Relaxed crystal structures

NiGa2O4 (Imma), relaxed in r2SCAN+U:
{"group": "Imma", "cell": {"a": 5.865, "b": 6.04, "c": 8.178}, "sites": [["Ni", "4e", 0, 0.25, 0.6334], ["Ga", "4a", 0, 0, 0], ["Ga", "4c", 0.25, 0.25, 0.25], ["O", "8h", 0, 0.0306, 0.2413], ["O", "8i", 0.2259, 0.25, 0.0069]]}

MgNi3O4 (Pm-3m), relaxed in HSEsol:
{"group": "Pm-3m", "cell": {"a": 4.134}, "sites": [["Mg", "1a", 0, 0, 0], ["Ni", "3c", 0, 0.5, 0.5], ["O", "1b", 0.5, 0.5, 0.5], ["O", "3d", 0.5, 0, 0]]}

Mg2Ni4SiO8 (I4/mmm), relaxed in r2SCAN+U:
{"group": "I4/mmm", "cell": {"a": 5.865, "c": 8.266}, "sites": [["Si", "2a", 0, 0, 0], ["Mg", "4c", 0, 0.5, 0], ["Ni", "8f", 0.25, 0.25, 0.25], ["O", "4d", 0, 0.5, 0.25], ["O", "4e", 0, 0, 0.2178], ["O", "8h", 0.2179, 0.2179, 0]]}

LiMg2Ni4AlO8 (I4/mmm), relaxed in r2SCAN+U:
{"group": "I4/mmm", "cell": {"a": 5.874, "c": 8.3}, "sites": [["Al", "2a", 0, 0, 0], ["Li", "2b", 0, 0, 0.5], ["Mg", "4c", 0, 0.5, 0], ["Ni", "8f", 0.25, 0.25, 0.25], ["O", "4d", 0, 0.5, 0.25], ["O", "4e", 0, 0, 0.2324], ["O", "8h", 0.2339, 0.2339, 0]]}

CuNiO2 (I41/amd), relaxed in HSEsol:
{"group": "I4_1/amd", "origin": 2, "cell": {"a": 4.005, "c": 9.05}, "sites": [["Cu", "4a", 0, 0.75, 0.125], ["Ni", "4b", 0, 0.25, 0.375], ["O", "8e", 0, 0.25, 0.1402]]}

CuNiO2 (I41/amd), relaxed in HSEsol:
{"group": "I4_1/amd", "origin": 2, "cell": {"a": 5.621, "c": 9.331}, "sites": [["Cu", "8d", 0, 0, 0.5], ["Ni", "8c", 0, 0, 0], ["O", "16h", 0, 0.4851, 0.2198]]}

Cu2ZnNiO4 (P4122), relaxed in HSEsol:
{"group": "P4_122", "cell": {"a": 5.659, "c": 9.395}, "sites": [["Ni", "4a", 0, 0.2499, 0], ["Zn", "4b", 0.5, 0.2499, 0], ["Cu", "4a", 0, 0.751, 0], ["Cu", "4b", 0.5, 0.7509, 0], ["O", "8d", 0.9829, 0.2481, 0.7819], ["O", "8d", 0.248, 0.5171, 0.9728]]}

Cu2ZnNiO4 (P4122), relaxed in r2SCAN+U:
{"group": "P4_122", "cell": {"a": 5.703, "c": 9.576}, "sites": [["Ni", "4a", 0, 0.2498, 0], ["Zn", "4b", 0.5, 0.2498, 0], ["Cu", "4a", 0, 0.7509, 0], ["Cu", "4b", 0.5, 0.7508, 0], ["O", "8d", 0.9824, 0.2481, 0.7845], ["O", "8d", 0.2481, 0.5176, 0.9686]]}

Cu2ZnNiO4 (C2/m), relaxed in r2SCAN+U:
{"group": "C2/m", "cell": {"a": 5.511, "b": 2.841, "c": 11.297, "beta": 117.49}, "sites": [["Ni", "2a", 0, 0, 0], ["Zn", "2c", 0, 0, 0.5], ["Cu", "4i", 0.0011, 0, 0.2476], ["O", "4i", 0.4194, 0, 0.1141], ["O", "4i", 0.5856, 0, 0.3808]]}

Cu2ZnNiO4 (P2/c), relaxed in r2SCAN+U:
{"group": "P2/c", "cell": {"a": 5.646, "b": 5.677, "c": 5.513, "beta": 117.4}, "sites": [["Ni", "2e", 0, 0.1245, 0.25], ["Zn", "2e", 0, 0.6256, 0.25], ["Cu", "2f", 0.5, 0.1244, 0.25], ["Cu", "2f", 0.5, 0.6255, 0.25], ["O", "4g", 0.2324, 0.1232, 0.6657], ["O", "4g", 0.234, 0.627, 0.6701]]}
